Relaxed structures from a DFT study of an adlayer of CH3 on Sc/Si-terminated ScSi(010) (axes c < a < b)

They can include metastable forms and reference structures, such as a clean host or a free molecule. Learned potentials proposed many of the starting structures, and made any amorphous part.

A slab (C10H30Sc32Si32), relaxed in rev-vdW-DF2 with the first 32 atoms held:
104
Lattice="10.8048 0 0 -0.896 10.7675 0 0 0 25" pbc="T T F"
Sc 0.619 0.673 6
Sc 6.022 0.673 6
Sc 3.096 3.365 6
Sc 8.499 3.365 6
Sc 0.171 6.057 6
Sc 5.574 6.057 6
Sc 2.648 8.749 6
Sc 8.051 8.749 6
Si 3.321 0.673 6.562
Si 8.723 0.673 6.562
Si 0.395 3.365 6.562
Si 5.798 3.365 6.562
Si 2.873 6.057 6.562
Si 8.275 6.057 6.562
Si -0.053 8.749 6.562
Si 5.35 8.749 6.562
Si 4.559 2.019 8.182
Si 9.961 2.019 8.182
Si 1.634 4.711 8.182
Si 7.036 4.711 8.182
Si 4.111 7.403 8.182
Si 9.514 7.403 8.182
Si 1.186 10.095 8.182
Si 6.588 10.095 8.182
Sc 1.858 2.019 8.744
Sc 7.26 2.019 8.744
Sc 4.335 4.711 8.744
Sc 9.738 4.711 8.744
Sc 1.41 7.403 8.744
Sc 6.812 7.403 8.744
Sc 3.887 10.095 8.744
Sc 9.289 10.095 8.744
Sc 4.122 7.378 10.944
Sc 4.561 1.996 10.953
Sc 9.961 2.054 10.98
Sc 1.586 4.743 10.973
Sc 7.006 4.672 10.966
Sc 9.514 7.435 10.997
Sc 1.218 10.124 10.95
Sc 6.626 10.06 10.987
Si 1.86 2.048 11.435
Si 4.286 4.677 11.415
Si 7.253 1.973 11.481
Si 1.411 7.426 11.459
Si 3.933 10.081 11.463
Si 9.316 10.121 11.511
Si 9.707 4.759 11.585
Si 6.837 7.382 11.581
Si 0.677 0.752 13.032
Si 8.424 3.318 13.038
Si 3.035 3.39 13.011
Si 5.484 5.93 12.986
Si 2.688 8.751 12.989
Si 6.082 0.574 13.078
Si 0.154 6.227 13.094
Si 8.141 8.796 13.122
Sc 3.407 0.725 13.87
Sc 5.713 3.277 13.916
Sc 2.837 6.072 13.912
Sc 5.33 8.46 13.95
Sc 8.847 0.772 14.041
Sc 0.303 3.518 14.049
Sc 8.02 5.863 14.095
Sc 0.119 8.969 14.092
C 9.682 4.99 15.54
C 6.822 7.463 15.526
C 4.37 2.094 15.6
C 3.817 7.44 15.618
C 1.794 10.205 15.624
C 10.349 1.904 15.669
C 6.657 4.428 15.677
C 2.087 4.749 15.683
H 10.337 0.808 15.845
H 3.196 4.729 15.791
H -0.053 4.888 15.783
H 2.726 7.483 15.824
H 6.736 8.541 15.779
H 2.897 10.303 15.769
C 7.726 0.211 15.932
H 3.31 1.899 15.864
H 0.608 2.119 15.924
H 9.544 6.037 15.891
H 7.862 7.302 15.866
H 4.484 3.111 16.007
H 6.871 3.396 16.038
H 5.631 4.701 15.996
H 4.141 8.434 16.001
H 1.615 9.176 15.961
H 5.847 10.48 16.009
H 1.817 3.76 16.095
H 4.984 1.44 16.242
H 9.136 4.317 16.211
H 6.181 6.905 16.217
C -0.617 8.564 16.184
H 7.551 1.234 16.33
H 7.294 5.052 16.314
H 4.243 6.709 16.324
H 2.209 0.084 16.379
H 1.709 5.492 16.41
H 9.189 8.182 16.42
H 9.738 2.354 16.469
H 7.515 10.476 16.641
H 0.106 7.931 16.737
H -0.567 9.563 16.661

A slab (C12H36Sc32Si32), relaxed in rev-vdW-DF2 with the first 32 atoms held:
112
Lattice="10.8048 0 0 -0.896 10.7675 0 0 0 25" pbc="T T F"
Sc 0.619 0.673 6
Sc 6.022 0.673 6
Sc 3.096 3.365 6
Sc 8.499 3.365 6
Sc 0.171 6.057 6
Sc 5.574 6.057 6
Sc 2.648 8.749 6
Sc 8.051 8.749 6
Si 3.321 0.673 6.562
Si 8.723 0.673 6.562
Si 0.395 3.365 6.562
Si 5.798 3.365 6.562
Si 2.873 6.057 6.562
Si 8.275 6.057 6.562
Si -0.053 8.749 6.562
Si 5.35 8.749 6.562
Si 4.559 2.019 8.182
Si 9.961 2.019 8.182
Si 1.634 4.711 8.182
Si 7.036 4.711 8.182
Si 4.111 7.403 8.182
Si 9.514 7.403 8.182
Si 1.186 10.095 8.182
Si 6.588 10.095 8.182
Sc 1.858 2.019 8.744
Sc 7.26 2.019 8.744
Sc 4.335 4.711 8.744
Sc 9.738 4.711 8.744
Sc 1.41 7.403 8.744
Sc 6.812 7.403 8.744
Sc 3.887 10.095 8.744
Sc 9.289 10.095 8.744
Sc 4.091 7.373 10.925
Sc 6.604 10.045 10.949
Sc 4.559 2.012 10.953
Sc 9.974 2.059 10.997
Sc 7.03 4.649 10.961
Sc 1.592 4.773 10.959
Sc 9.512 7.432 10.985
Sc 1.173 10.132 10.961
Si 1.859 2.063 11.449
Si 4.297 4.682 11.378
Si 1.401 7.448 11.423
Si 7.309 1.974 11.491
Si 6.833 7.353 11.501
Si 3.905 10.033 11.507
Si 9.29 10.121 11.536
Si 9.722 4.754 11.629
Si 5.486 5.937 12.931
Si 6.038 0.631 12.974
Si 0.631 0.798 13.03
Si 3.047 3.449 12.987
Si 8.059 8.731 13.041
Si 2.568 8.787 13.026
Si 8.486 3.261 13.119
Si 0.151 6.314 13.092
Sc 3.322 0.79 13.825
Sc 5.711 3.382 13.861
Sc 2.876 6.141 13.865
Sc 5.342 8.387 13.915
Sc 8.003 5.929 14.037
Sc 0.499 3.738 14.078
Sc 0.032 9.103 14.51
C 6.657 0.088 14.73
H 6.614 10.144 14.655
Sc 9.48 1.233 15.037
H 7.045 0.977 15.268
H 4.994 10.493 15.436
C 4.4 2.213 15.546
C 9.727 5.005 15.453
C 6.666 4.498 15.617
C 6.83 7.443 15.606
C 3.882 7.543 15.602
H 1.496 2.345 15.708
C 2.245 4.908 15.692
H 3.358 5.007 15.688
C 1.827 10.353 15.715
H 3.363 1.956 15.833
H -0.024 5.107 15.776
H 9.369 5.987 15.815
H 2.792 7.58 15.785
H 2.929 10.481 15.787
H 4.423 3.267 15.868
H 6.791 3.435 15.918
H 7.898 7.348 15.894
H 6.654 8.499 15.898
H 4.178 8.565 15.932
H 9.028 8.905 15.903
C 0.432 2.308 15.997
H 5.67 4.838 15.957
C 9.04 9.997 15.998
H 9.256 4.231 16.065
H 1.723 9.315 16.06
H 2.123 3.957 16.213
H 7.97 10.208 16.211
H 5.035 1.673 16.271
H 7.371 5.008 16.282
H 6.263 6.841 16.324
H 0.381 1.295 16.441
H 1.873 5.671 16.393
H 4.309 6.867 16.357
H 2.299 0.209 16.52
C 0.158 7.893 16.478
H 1.005 7.205 16.601
H 0.261 3.004 16.832
H 10.065 7.328 16.777
C 8.415 1.837 16.962
H 9.548 10.2 16.956
H 7.385 1.538 17.224
H 8.495 2.91 17.192
H 0.27 8.665 17.26
H 9.065 1.321 17.695

A slab (C12H36Sc32Si32), relaxed in rev-vdW-DF2 with the first 32 atoms held:
112
Lattice="10.8048 0 0 -0.896 10.7675 0 0 0 25" pbc="T T F"
Sc 0.619 0.673 6
Sc 6.022 0.673 6
Sc 3.096 3.365 6
Sc 8.499 3.365 6
Sc 0.171 6.057 6
Sc 5.574 6.057 6
Sc 2.648 8.749 6
Sc 8.051 8.749 6
Si 3.321 0.673 6.562
Si 8.723 0.673 6.562
Si 0.395 3.365 6.562
Si 5.798 3.365 6.562
Si 2.873 6.057 6.562
Si 8.275 6.057 6.562
Si -0.053 8.749 6.562
Si 5.35 8.749 6.562
Si 4.559 2.019 8.182
Si 9.961 2.019 8.182
Si 1.634 4.711 8.182
Si 7.036 4.711 8.182
Si 4.111 7.403 8.182
Si 9.514 7.403 8.182
Si 1.186 10.095 8.182
Si 6.588 10.095 8.182
Sc 1.858 2.019 8.744
Sc 7.26 2.019 8.744
Sc 4.335 4.711 8.744
Sc 9.738 4.711 8.744
Sc 1.41 7.403 8.744
Sc 6.812 7.403 8.744
Sc 3.887 10.095 8.744
Sc 9.289 10.095 8.744
Sc 4.577 1.989 10.948
Sc 4.113 7.368 10.924
Sc 9.519 7.446 10.935
Sc 6.592 10.037 10.943
Sc 1.178 10.145 10.933
Sc 9.967 2.082 10.975
Sc 7.033 4.646 10.968
Sc 1.627 4.746 10.957
Si 1.879 2.062 11.41
Si 4.323 4.673 11.41
Si 6.832 7.345 11.461
Si 1.4 7.484 11.471
Si 3.905 10.026 11.472
Si 9.257 10.137 11.524
Si 7.324 1.984 11.607
Si 9.687 4.743 11.598
Si 6.009 0.588 12.997
Si 0.621 0.841 12.966
Si 3.113 3.357 12.984
Si 5.57 5.928 12.952
Si 0.178 6.162 12.979
Si 8.066 8.645 13.008
Si 2.638 8.77 13.035
Si 8.486 3.408 13.25
Sc 3.264 0.678 13.835
Sc 2.929 6.066 13.773
Sc 5.626 3.262 13.889
Sc 0.615 3.49 13.912
Sc 5.289 8.36 13.977
Sc -0.057 9.162 13.959
H 6.729 10.044 14.497
C 5.888 10.761 14.659
C -0.348 6.655 14.777
H 9.57 7.332 14.763
Sc 9.418 1.125 14.918
Sc 7.4 5.791 15.045
H 7.196 0.86 15.236
H 10.111 5.756 15.313
H 0.442 7.049 15.44
H 5.175 10.39 15.416
C 4.473 1.703 15.602
C 2.08 4.772 15.581
C 3.718 7.479 15.601
C 1.42 10.094 15.635
H 2.616 7.481 15.734
H 4.758 4.125 15.805
H 3.076 5.217 15.788
H 2.488 9.918 15.837
H 1.277 2.192 15.903
H 2.263 3.748 15.923
H 3.961 8.53 15.879
C 9.299 9.932 15.873
H 4.457 0.657 15.956
H 5.46 2.029 15.968
C 0.197 2.419 15.972
C 5.816 4.411 15.962
C 6.621 7.73 16.006
H 9.576 8.873 16.018
H 6.26 8.762 16.134
H 0.98 9.163 16.055
H 8.222 9.913 16.137
H 3.741 2.235 16.234
H 7.703 7.829 16.218
H 1.977 0.121 16.322
H 1.419 5.24 16.332
H 4.13 6.865 16.416
H 0.074 3.398 16.464
H 5.698 5.391 16.461
H 10.644 1.72 16.744
H 6.23 3.74 16.729
H 9.808 10.447 16.706
C 8.226 1.714 16.81
C 8.584 5.447 16.945
H 6.194 7.212 16.884
H 7.159 1.541 17.029
H 8.421 2.778 17.001
H 9.306 4.614 16.953
H 9.126 6.345 17.295
H 8.77 1.143 17.587
H 7.838 5.212 17.726

A slab (C12H36Sc32Si32), relaxed in rev-vdW-DF2 with the first 32 atoms held:
112
Lattice="10.8048 0 0 -0.896 10.7675 0 0 0 25" pbc="T T F"
Sc 0.619 0.673 6
Sc 6.022 0.673 6
Sc 3.096 3.365 6
Sc 8.499 3.365 6
Sc 0.171 6.057 6
Sc 5.574 6.057 6
Sc 2.648 8.749 6
Sc 8.051 8.749 6
Si 3.321 0.673 6.562
Si 8.723 0.673 6.562
Si 0.395 3.365 6.562
Si 5.798 3.365 6.562
Si 2.873 6.057 6.562
Si 8.275 6.057 6.562
Si -0.053 8.749 6.562
Si 5.35 8.749 6.562
Si 4.559 2.019 8.182
Si 9.961 2.019 8.182
Si 1.634 4.711 8.182
Si 7.036 4.711 8.182
Si 4.111 7.403 8.182
Si 9.514 7.403 8.182
Si 1.186 10.095 8.182
Si 6.588 10.095 8.182
Sc 1.858 2.019 8.744
Sc 7.26 2.019 8.744
Sc 4.335 4.711 8.744
Sc 9.738 4.711 8.744
Sc 1.41 7.403 8.744
Sc 6.812 7.403 8.744
Sc 3.887 10.095 8.744
Sc 9.289 10.095 8.744
Sc 4.089 7.377 10.928
Sc 6.609 10.04 10.942
Sc 4.557 2.015 10.957
Sc 9.969 2.057 10.985
Sc 7.024 4.647 10.96
Sc 1.597 4.772 10.959
Sc 9.517 7.429 10.973
Sc 1.176 10.142 10.963
Si 1.858 2.071 11.45
Si 4.294 4.682 11.39
Si 1.402 7.453 11.437
Si 7.309 1.968 11.488
Si 6.834 7.347 11.497
Si 3.912 10.035 11.505
Si 9.296 10.121 11.537
Si 9.721 4.747 11.617
Si 5.482 5.943 12.938
Si 6.035 0.64 12.982
Si 0.615 0.831 13.03
Si 3.041 3.442 13.011
Si 8.076 8.71 13.023
Si 2.571 8.812 13.035
Si 8.48 3.267 13.115
Si 0.14 6.288 13.071
Sc 3.32 0.782 13.856
Sc 5.72 3.384 13.876
Sc 2.87 6.152 13.883
Sc 5.33 8.4 13.907
Sc 8.01 5.942 14.047
Sc 0.457 3.74 14.084
Sc -0.003 9.149 14.422
H 6.756 10.163 14.511
C 6.782 0.07 14.675
Sc 9.437 1.222 15.05
H 7.127 0.954 15.255
H 5.179 10.401 15.404
C 9.689 5.069 15.497
C 4.655 1.982 15.583
C 6.679 4.528 15.609
C 6.791 7.491 15.604
C 3.836 7.604 15.589
C 2.365 4.862 15.721
H 3.475 4.991 15.655
H 1.383 2.428 15.771
H -0.056 5.078 15.814
H 9.422 6.096 15.824
H 2.745 7.638 15.76
C 1.508 10.602 15.755
H 4.564 0.945 15.948
H 7.014 3.53 15.941
H 5.61 4.658 15.896
H 7.848 7.366 15.915
H 4.113 8.65 15.864
H 6.635 8.55 15.89
H 9.084 8.883 15.885
H 5.647 2.245 15.986
C 0.314 2.385 16.035
H 0.833 6.838 16.011
C 9.033 9.973 16.008
H 2.471 0.894 16.056
H 2.302 3.845 16.113
H 9.161 4.356 16.139
H 3.947 2.573 16.186
C 0.413 7.818 16.244
H 2.352 10.078 16.235
H 7.954 10.118 16.223
H 7.21 5.199 16.291
H 6.189 6.902 16.303
H 0.621 10.266 16.31
H 4.265 6.972 16.381
H 0.269 1.398 16.534
H 2.027 5.522 16.537
H 0.117 3.117 16.831
H -0.486 7.622 16.855
H 1.123 8.323 16.919
C 8.362 1.796 16.984
H 9.527 10.176 16.975
H 7.322 1.533 17.242
H 8.495 2.858 17.243
H 8.991 1.232 17.699

A slab (C12H36Sc32Si32), relaxed in rev-vdW-DF2 with the first 32 atoms held:
112
Lattice="10.8048 0 0 -0.896 10.7675 0 0 0 25" pbc="T T F"
Sc 0.619 0.673 6
Sc 6.022 0.673 6
Sc 3.096 3.365 6
Sc 8.499 3.365 6
Sc 0.171 6.057 6
Sc 5.574 6.057 6
Sc 2.648 8.749 6
Sc 8.051 8.749 6
Si 3.321 0.673 6.562
Si 8.723 0.673 6.562
Si 0.395 3.365 6.562
Si 5.798 3.365 6.562
Si 2.873 6.057 6.562
Si 8.275 6.057 6.562
Si -0.053 8.749 6.562
Si 5.35 8.749 6.562
Si 4.559 2.019 8.182
Si 9.961 2.019 8.182
Si 1.634 4.711 8.182
Si 7.036 4.711 8.182
Si 4.111 7.403 8.182
Si 9.514 7.403 8.182
Si 1.186 10.095 8.182
Si 6.588 10.095 8.182
Sc 1.858 2.019 8.744
Sc 7.26 2.019 8.744
Sc 4.335 4.711 8.744
Sc 9.738 4.711 8.744
Sc 1.41 7.403 8.744
Sc 6.812 7.403 8.744
Sc 3.887 10.095 8.744
Sc 9.289 10.095 8.744
Sc 9.979 2.071 10.947
Sc 6.585 10.03 10.949
Sc 1.182 10.142 10.927
Sc 4.565 2.003 10.957
Sc 7.036 4.654 10.986
Sc 1.603 4.77 10.963
Sc 4.116 7.356 10.959
Sc 9.515 7.464 10.953
Si 1.877 2.079 11.401
Si 1.409 7.496 11.422
Si 4.328 4.689 11.451
Si 9.698 4.734 11.541
Si 6.842 7.351 11.523
Si 3.902 10.024 11.484
Si 9.266 10.144 11.515
Si 7.322 1.972 11.551
Si 0.641 0.829 12.949
Si 6.023 0.594 12.968
Si 3.063 3.397 12.994
Si 5.607 5.909 13.048
Si 0.127 6.195 13.032
Si 2.646 8.742 13.025
Si 8.057 8.748 13.056
Si 8.475 3.289 13.171
Sc 3.273 0.683 13.771
Sc 2.832 6.074 13.848
Sc 5.6 3.25 13.937
Sc 0.521 3.534 13.875
H 8.76 6.256 13.933
Sc 0.03 9.149 13.913
Sc 5.284 8.341 14.043
C 9.662 5.988 14.522
C 6.559 0.122 14.769
H 6.501 10.151 14.781
Sc 9.548 0.941 14.942
H 9.582 4.981 14.982
H 6.983 1.016 15.266
H 9.868 6.699 15.332
C 4.047 2.069 15.546
Sc 7.289 5.793 15.475
H 4.861 10.589 15.465
C 1.537 5.111 15.59
C 3.715 7.399 15.639
C 1.584 10.102 15.584
H 2.982 1.781 15.667
H 2.684 10.092 15.749
H 1.346 2.667 15.791
H 3.988 3.138 15.811
H 1.367 6.186 15.787
H 2.624 7.508 15.754
H 9.711 8.599 15.797
C 0.299 2.329 15.924
H 1.315 9.064 15.879
C 9.474 9.685 15.863
H 0.634 4.673 16.039
H 4.053 8.36 16.073
H 8.402 9.655 16.133
C 6.269 3.929 16.173
C 6.5 7.774 16.163
H 0.45 1.309 16.334
H 6.194 2.835 16.253
H 2.362 4.783 16.251
H 4.568 1.562 16.379
H 4.041 6.627 16.358
H 7.571 7.864 16.434
H 6.111 8.785 16.359
H 1.161 10.749 16.367
H -0.118 2.918 16.755
H 7.186 4.107 16.78
H 5.433 4.326 16.784
H -0.805 10.03 16.77
C 8.568 1.268 16.962
H 6.036 7.172 16.978
H 8.298 2.32 17.144
H 7.703 0.648 17.259
C 8.593 5.733 17.344
H 9.241 4.839 17.417
H 9.252 6.614 17.447
H 9.371 1.03 17.683
H 7.94 5.723 18.235

A slab (C13H39Sc32Si32), relaxed in rev-vdW-DF2 with the first 32 atoms held:
116
Lattice="10.8048 0 0 -0.896 10.7675 0 0 0 25" pbc="T T F"
Sc 0.619 0.673 6
Sc 6.022 0.673 6
Sc 3.096 3.365 6
Sc 8.499 3.365 6
Sc 0.171 6.057 6
Sc 5.574 6.057 6
Sc 2.648 8.749 6
Sc 8.051 8.749 6
Si 3.321 0.673 6.562
Si 8.723 0.673 6.562
Si 0.395 3.365 6.562
Si 5.798 3.365 6.562
Si 2.873 6.057 6.562
Si 8.275 6.057 6.562
Si -0.053 8.749 6.562
Si 5.35 8.749 6.562
Si 4.559 2.019 8.182
Si 9.961 2.019 8.182
Si 1.634 4.711 8.182
Si 7.036 4.711 8.182
Si 4.111 7.403 8.182
Si 9.514 7.403 8.182
Si 1.186 10.095 8.182
Si 6.588 10.095 8.182
Sc 1.858 2.019 8.744
Sc 7.26 2.019 8.744
Sc 4.335 4.711 8.744
Sc 9.738 4.711 8.744
Sc 1.41 7.403 8.744
Sc 6.812 7.403 8.744
Sc 3.887 10.095 8.744
Sc 9.289 10.095 8.744
Sc 4.6 2.054 10.923
Sc 1.689 4.734 10.947
Sc 4.118 7.433 10.918
Sc 1.139 10.058 10.902
Sc 9.933 2.017 10.979
Sc 7.075 4.736 10.995
Sc 9.52 7.405 10.99
Sc 6.519 10.136 10.962
Si 1.93 2.036 11.438
Si 6.834 7.469 11.431
Si 9.207 10.056 11.434
Si 4.374 4.724 11.486
Si 9.763 4.677 11.479
Si 1.445 7.404 11.478
Si 3.821 10.111 11.464
Si 7.225 2.016 11.585
Si 0.612 0.643 12.789
Si 5.624 6.172 12.936
Si 5.868 0.685 13.038
Si 3.139 3.331 13.033
Si 0.246 6.032 12.982
Si 2.54 8.815 13.04
Si 8.602 3.372 13.077
Si 7.923 8.873 13.073
Sc 3.246 0.684 13.815
Sc 0.559 3.223 13.761
Sc 3.129 6.13 13.798
Sc 8.136 6.115 13.858
Sc 5.149 8.719 13.869
Sc 5.8 3.629 14.041
Sc -0.237 8.506 14.123
C 0.665 0.638 14.688
Sc 7.954 0.438 14.815
C 9.248 3.781 14.889
C 0.722 6.182 14.869
H 9.827 10.662 15.035
H 1.603 0.403 15.247
H 0.309 1.549 15.219
H 9.199 4.824 15.248
H 1.66 5.744 15.259
H 10.247 3.475 15.357
C 4.042 4.604 15.438
H 0.706 7.2 15.379
H 8.539 3.245 15.527
H 2.94 4.635 15.515
H -0.005 5.613 15.452
C 8.954 7.484 15.615
C 3.815 7.62 15.561
C 6.87 5.235 15.723
H 7.857 7.427 15.707
C 6.585 2.031 15.819
H 4.159 3.557 15.777
H 6.146 8.286 15.846
H 3.716 8.707 15.751
H 5.561 2.436 15.887
H 2.809 7.279 15.864
H 9.124 8.542 15.895
C 6.184 9.388 15.913
H 6.24 6.104 15.955
C 3.613 0.7 16.068
C 1.151 3.235 16.13
H 6.338 1.008 16.18
H 2.128 2.738 16.167
H 6.346 4.385 16.183
H 4.444 5.24 16.235
H 4.454 0.013 16.274
H 4.492 7.216 16.328
C 0.64 8.86 16.293
H 1.688 9.174 16.319
H 3.937 1.692 16.42
H 7.762 5.305 16.365
H 7.18 9.545 16.368
H 9.364 6.903 16.46
H 7.141 2.503 16.644
H 1.264 4.235 16.58
C 9.145 0.769 16.726
H 0.041 9.689 16.707
H 5.453 9.665 16.69
H 2.813 0.412 16.766
H 9.593 1.769 16.839
H 0.518 2.68 16.846
H 9.921 0.041 17.02
H 0.528 8.043 17.028
H 8.364 0.698 17.505

A slab (C13H39Sc32Si32), relaxed in rev-vdW-DF2 with the first 32 atoms held:
116
Lattice="10.8048 0 0 -0.896 10.7675 0 0 0 25" pbc="T T F"
Sc 0.619 0.673 6
Sc 6.022 0.673 6
Sc 3.096 3.365 6
Sc 8.499 3.365 6
Sc 0.171 6.057 6
Sc 5.574 6.057 6
Sc 2.648 8.749 6
Sc 8.051 8.749 6
Si 3.321 0.673 6.562
Si 8.723 0.673 6.562
Si 0.395 3.365 6.562
Si 5.798 3.365 6.562
Si 2.873 6.057 6.562
Si 8.275 6.057 6.562
Si -0.053 8.749 6.562
Si 5.35 8.749 6.562
Si 4.559 2.019 8.182
Si 9.961 2.019 8.182
Si 1.634 4.711 8.182
Si 7.036 4.711 8.182
Si 4.111 7.403 8.182
Si 9.514 7.403 8.182
Si 1.186 10.095 8.182
Si 6.588 10.095 8.182
Sc 1.858 2.019 8.744
Sc 7.26 2.019 8.744
Sc 4.335 4.711 8.744
Sc 9.738 4.711 8.744
Sc 1.41 7.403 8.744
Sc 6.812 7.403 8.744
Sc 3.887 10.095 8.744
Sc 9.289 10.095 8.744
Sc 4.598 2.055 10.93
Sc 1.691 4.733 10.928
Sc 4.118 7.428 10.919
Sc 1.142 10.062 10.911
Sc 9.931 2.01 10.98
Sc 7.074 4.735 10.996
Sc 9.51 7.408 10.97
Sc 6.516 10.141 10.958
Si 1.927 2.042 11.447
Si 6.83 7.471 11.425
Si 9.207 10.059 11.442
Si 4.375 4.726 11.493
Si 9.77 4.658 11.471
Si 1.451 7.403 11.469
Si 3.823 10.106 11.469
Si 7.227 2.018 11.588
Si 0.609 0.654 12.799
Si 0.196 6.043 12.922
Si 5.633 6.173 12.939
Si 5.867 0.687 13.041
Si 3.145 3.341 13.045
Si 2.554 8.801 13.044
Si 8.609 3.375 13.097
Si 7.9 8.884 13.064
Sc 3.244 0.675 13.826
Sc 0.577 3.264 13.788
Sc 3.176 6.1 13.87
Sc 8.155 6.139 13.856
Sc 5.154 8.723 13.881
Sc -0.248 8.581 14.027
Sc 5.806 3.648 14.063
C 0.646 0.638 14.702
Sc 7.961 0.467 14.814
C 0.797 5.901 14.761
C 9.285 3.794 14.907
H 1.407 5.004 15.021
H 1.342 6.82 15.072
H 9.854 10.622 15.059
H 0.216 1.526 15.209
H 9.265 4.846 15.239
H 1.59 0.469 15.274
H 10.273 3.464 15.395
C 4.079 4.611 15.534
H -0.014 5.883 15.492
H 8.56 3.287 15.55
C 9.01 7.531 15.585
C 3.875 7.574 15.611
H 3 4.767 15.71
C 6.934 5.269 15.73
H 7.915 7.454 15.701
C 6.587 2.049 15.827
H 4.115 3.536 15.789
H 6.194 8.297 15.831
H 9.162 8.599 15.835
H 3.753 8.657 15.807
H 5.568 2.465 15.913
C 6.211 9.4 15.906
H 6.283 6.117 15.981
H 2.903 7.193 15.979
C 3.622 0.69 16.076
C 0.734 8.795 16.101
H 6.334 1.022 16.172
H 2.169 2.72 16.199
C 1.171 3.171 16.197
H 6.451 4.396 16.19
H 1.765 9.155 16.158
H 4.58 5.158 16.34
H 4.601 7.188 16.341
H 7.21 9.57 16.349
H 3.565 10.76 16.255
H 3.957 1.67 16.45
H 7.836 5.364 16.356
H 9.439 6.99 16.448
C 9.133 0.789 16.742
H 7.155 2.503 16.654
H 1.234 4.129 16.742
H 0.686 7.859 16.685
H 0.128 9.513 16.684
H 5.487 9.662 16.694
H 2.826 0.385 16.773
H 0.553 2.523 16.841
H 9.549 1.8 16.878
H 9.931 0.079 17.024
H 8.353 0.681 17.517

A slab (C13H39Sc32Si32), relaxed in rev-vdW-DF2 with the first 32 atoms held:
116
Lattice="10.8048 0 0 -0.896 10.7675 0 0 0 25" pbc="T T F"
Sc 0.619 0.673 6
Sc 6.022 0.673 6
Sc 3.096 3.365 6
Sc 8.499 3.365 6
Sc 0.171 6.057 6
Sc 5.574 6.057 6
Sc 2.648 8.749 6
Sc 8.051 8.749 6
Si 3.321 0.673 6.562
Si 8.723 0.673 6.562
Si 0.395 3.365 6.562
Si 5.798 3.365 6.562
Si 2.873 6.057 6.562
Si 8.275 6.057 6.562
Si -0.053 8.749 6.562
Si 5.35 8.749 6.562
Si 4.559 2.019 8.182
Si 9.961 2.019 8.182
Si 1.634 4.711 8.182
Si 7.036 4.711 8.182
Si 4.111 7.403 8.182
Si 9.514 7.403 8.182
Si 1.186 10.095 8.182
Si 6.588 10.095 8.182
Sc 1.858 2.019 8.744
Sc 7.26 2.019 8.744
Sc 4.335 4.711 8.744
Sc 9.738 4.711 8.744
Sc 1.41 7.403 8.744
Sc 6.812 7.403 8.744
Sc 3.887 10.095 8.744
Sc 9.289 10.095 8.744
Sc 4.596 2.054 10.93
Sc 1.689 4.732 10.928
Sc 4.116 7.427 10.92
Sc 1.142 10.062 10.911
Sc 9.93 2.009 10.981
Sc 7.072 4.734 10.996
Sc 9.508 7.408 10.97
Sc 6.515 10.14 10.958
Si 1.926 2.041 11.447
Si 6.828 7.47 11.425
Si 9.206 10.059 11.442
Si 4.373 4.725 11.493
Si 9.767 4.657 11.47
Si 1.448 7.403 11.469
Si 3.822 10.106 11.47
Si 7.225 2.017 11.587
Si 0.609 0.652 12.799
Si 0.194 6.041 12.922
Si 5.631 6.171 12.939
Si 5.867 0.687 13.043
Si 3.144 3.34 13.045
Si 2.555 8.799 13.043
Si 8.607 3.374 13.097
Si 7.898 8.883 13.064
Sc 3.244 0.673 13.827
Sc 0.574 3.264 13.789
Sc 3.174 6.097 13.871
Sc 8.153 6.137 13.854
Sc 5.152 8.72 13.884
Sc -0.249 8.582 14.021
Sc 5.806 3.644 14.062
C 0.644 0.642 14.703
Sc 7.962 0.46 14.814
C 0.799 5.904 14.76
C 9.286 3.798 14.907
H 1.414 5.011 15.021
H 1.341 6.826 15.067
H 9.856 10.62 15.057
H 0.202 1.526 15.206
H 9.264 4.85 15.239
H 1.586 0.479 15.277
H 10.274 3.473 15.397
H 8.562 3.288 15.549
C 4.083 4.604 15.533
H -0.01 5.883 15.493
C 9.009 7.53 15.581
C 3.872 7.567 15.615
H 3.003 4.756 15.707
C 6.935 5.266 15.728
H 7.914 7.455 15.699
C 6.592 2.044 15.831
H 4.121 3.528 15.786
H 6.19 8.293 15.835
H 9.164 8.598 15.829
H 3.75 8.65 15.811
H 5.572 2.457 15.913
C 6.207 9.396 15.909
H 6.281 6.112 15.979
H 2.902 7.186 15.987
C 3.623 0.69 16.076
C 0.734 8.8 16.096
H 1.765 9.159 16.149
H 6.342 1.017 16.179
H 2.162 2.715 16.194
C 1.168 3.175 16.197
H 6.456 4.391 16.189
H 3.565 10.757 16.248
H 4.581 5.151 16.341
H 4.6 7.184 16.343
H 7.835 5.365 16.355
H 9.439 6.989 16.444
H 7.203 9.566 16.357
H 3.961 1.666 16.456
C 9.133 0.783 16.743
H 7.157 2.501 16.658
H 1.242 4.13 16.745
H 0.686 7.864 16.681
H 0.129 9.52 16.68
H 5.479 9.657 16.695
H 2.828 0.381 16.773
H 0.545 2.531 16.84
H 9.552 1.792 16.88
H 9.931 0.069 17.02
H 8.355 0.675 17.521
